Relaxed surfaces of Er3Ni6Si2 (Im-3m)

Miller indices refer to the conventional cell with roughly a = 8.7 Å. A slab's termination, or an adsorbate's site, needn't be the most stable one. Unless it was free, the lattice is the bulk crystal's, which may come from another functional.

A (110) slab (12 Er, 24 Ni and 8 Si atoms), relaxed in RPBE with the first 22 atoms held:
44
Lattice="7.6327 0 0 -2.5442 7.1961 0 0 0 25.9542" pbc="T T F"
Er 6.113 1.074 6.376
Er -1.025 6.122 6.376
Ni 3.443 1.254 6.829
Ni 5.054 3.532 6.829
Ni 0.034 3.664 6.829
Ni 1.645 5.943 6.829
Ni 2.544 3.598 6.862
Si 1.266 1.79 7.609
Si 3.823 5.406 7.609
Ni 0 0 8.603
Ni 2.512 0.005 8.756
Ni -0.832 2.37 8.756
Ni 5.921 4.826 8.756
Ni 2.576 7.191 8.756
Er 4.009 2.562 9.086
Er 1.079 4.634 9.086
Si 3.816 0 10.832
Ni 5.895 1.228 10.832
Er 1.083 1.531 10.832
Si -1.272 3.598 10.832
Er 4.006 5.665 10.832
Ni -0.807 5.968 10.832
Er 4.005 2.565 12.639
Er 1.083 4.631 12.639
Ni 0 0 12.937
Ni 2.528 0.042 12.866
Ni -0.803 2.397 12.866
Ni 5.892 4.799 12.866
Ni 2.561 7.154 12.866
Si 1.258 1.78 13.973
Si 3.83 5.417 13.973
Ni 3.301 1.159 15
Ni -0.008 3.499 15
Ni 2.544 3.598 15.045
Ni 5.096 3.697 15
Ni 1.787 6.037 15
Er 6.171 1.033 15.298
Er -1.083 6.163 15.298
Ni 4.307 2.352 16.89
Ni 0.782 4.844 16.89
Si 3.816 0 17.043
Si -1.272 3.598 17.043
Er 1.483 2.097 17.086
Er 3.606 5.099 17.086

A (110) slab (12 Er, 24 Ni and 8 Si atoms), relaxed in RPBE with the first 22 atoms held:
44
Lattice="7.6327 0 0 -2.5442 7.1961 0 0 0 25.9542" pbc="T T F"
Si 3.816 0 6.409
Er 1.484 2.098 6.367
Si -1.272 3.598 6.409
Er 3.605 5.098 6.367
Ni 4.308 2.351 6.557
Ni 0.78 4.845 6.557
Er 6.172 1.033 8.154
Er -1.083 6.163 8.154
Ni 2.544 3.598 8.408
Ni 3.303 1.163 8.451
Ni -0.005 3.502 8.451
Ni 5.093 3.694 8.451
Ni 1.786 6.033 8.451
Si 1.272 1.799 9.506
Si 3.816 5.397 9.506
Ni 0 0 10.494
Ni 2.544 0.044 10.57
Ni -0.807 2.413 10.57
Ni 5.895 4.783 10.57
Ni 2.544 7.152 10.57
Er 4.006 2.565 10.832
Er 1.083 4.631 10.832
Si 3.816 0 12.633
Ni 5.892 1.231 12.592
Er 1.066 1.507 12.623
Si -1.272 3.598 12.633
Er 4.022 5.689 12.623
Ni -0.804 5.966 12.592
Er 4.007 2.564 14.359
Er 1.082 4.632 14.359
Ni 5.125 0.003 14.696
Ni 6.794 2.363 14.696
Ni -1.705 4.833 14.696
Ni -0.037 7.193 14.696
Ni 0 0 14.875
Si 1.267 1.792 15.845
Si 3.821 5.404 15.845
Ni 3.443 1.253 16.615
Ni 5.055 3.532 16.615
Ni 2.544 3.598 16.583
Ni 0.033 3.664 16.615
Ni 1.645 5.944 16.615
Er 6.111 1.076 17.08
Er -1.023 6.12 17.08

A (110) slab with H added as an adsorbate (12 Er, 1 H, 24 Ni and 8 Si atoms), relaxed in RPBE with the first 22 atoms held:
45
Lattice="7.6327 0 0 -2.5442 7.1961 0 0 0 25.9542" pbc="T T F"
Er 6.113 1.074 6.376
Er -1.025 6.122 6.376
Ni 3.443 1.254 6.829
Ni 5.054 3.532 6.829
Ni 0.034 3.664 6.829
Ni 1.645 5.943 6.829
Ni 2.544 3.598 6.862
Si 1.266 1.79 7.609
Si 3.823 5.406 7.609
Ni 0 0 8.603
Ni 2.512 0.005 8.756
Ni -0.832 2.37 8.756
Ni 5.921 4.826 8.756
Ni 2.576 7.191 8.756
Er 4.009 2.562 9.086
Er 1.079 4.634 9.086
Si 3.816 0 10.832
Ni 5.895 1.228 10.832
Er 1.083 1.531 10.832
Si -1.272 3.598 10.832
Er 4.006 5.665 10.832
Ni -0.807 5.968 10.832
Er 3.998 2.57 12.633
Er 1.09 4.626 12.633
Ni 2.529 0.027 12.87
Ni -0.818 2.393 12.87
Ni 5.906 4.803 12.87
Ni 2.56 7.169 12.87
Ni 0 0 12.952
Si 1.27 1.796 13.946
Si 3.818 5.4 13.946
Ni 3.293 1.154 14.999
Ni -0.01 3.489 14.999
Ni 5.098 3.707 14.999
Ni 1.796 6.042 14.999
Ni 2.544 3.598 15.082
Er 6.184 1.025 15.316
Er -1.095 6.171 15.316
H 0 0 16.76
Ni 4.291 2.363 16.884
Ni 0.797 4.833 16.883
Si 3.816 0 17.035
Si -1.272 3.598 17.035
Er 1.455 2.058 17.06
Er 3.633 5.138 17.06

A (110) slab with H added as an adsorbate (12 Er, 1 H, 24 Ni and 8 Si atoms), relaxed in RPBE with the first 22 atoms held:
45
Lattice="7.6327 0 0 -2.5442 7.1961 0 0 0 25.9542" pbc="T T F"
Si 3.816 0 6.409
Er 1.484 2.098 6.367
Si -1.272 3.598 6.409
Er 3.605 5.098 6.367
Ni 4.308 2.351 6.557
Ni 0.78 4.845 6.557
Er 6.172 1.033 8.154
Er -1.083 6.163 8.154
Ni 2.544 3.598 8.408
Ni 3.303 1.163 8.451
Ni -0.005 3.502 8.451
Ni 5.093 3.694 8.451
Ni 1.786 6.033 8.451
Si 1.272 1.799 9.506
Si 3.816 5.397 9.506
Ni 0 0 10.494
Ni 2.544 0.044 10.57
Ni -0.807 2.413 10.57
Ni 5.895 4.783 10.57
Ni 2.544 7.152 10.57
Er 4.006 2.565 10.832
Er 1.083 4.631 10.832
Ni 5.898 1.226 12.582
Er 1.072 1.51 12.619
Si -1.271 3.598 12.625
Er 4.022 5.682 12.619
Ni -0.81 5.97 12.624
Si 1.272 7.195 12.625
Er 4.016 2.557 14.354
Er 1.085 4.63 14.358
Ni 2.55 0.019 14.722
Ni 5.145 0 14.672
Ni -0.829 2.346 14.672
Ni 5.92 4.786 14.722
Ni -2.516 7.176 14.842
Si 1.267 1.781 15.842
Si 3.831 5.408 15.842
Ni 2.526 3.611 16.592
Ni 0.033 3.667 16.597
Ni 1.642 5.943 16.597
Ni 3.467 1.272 16.653
Ni 5.045 3.503 16.653
Er 6.151 1.048 17.036
Er -1.01 6.111 17.073
H 4.206 2.423 17.636
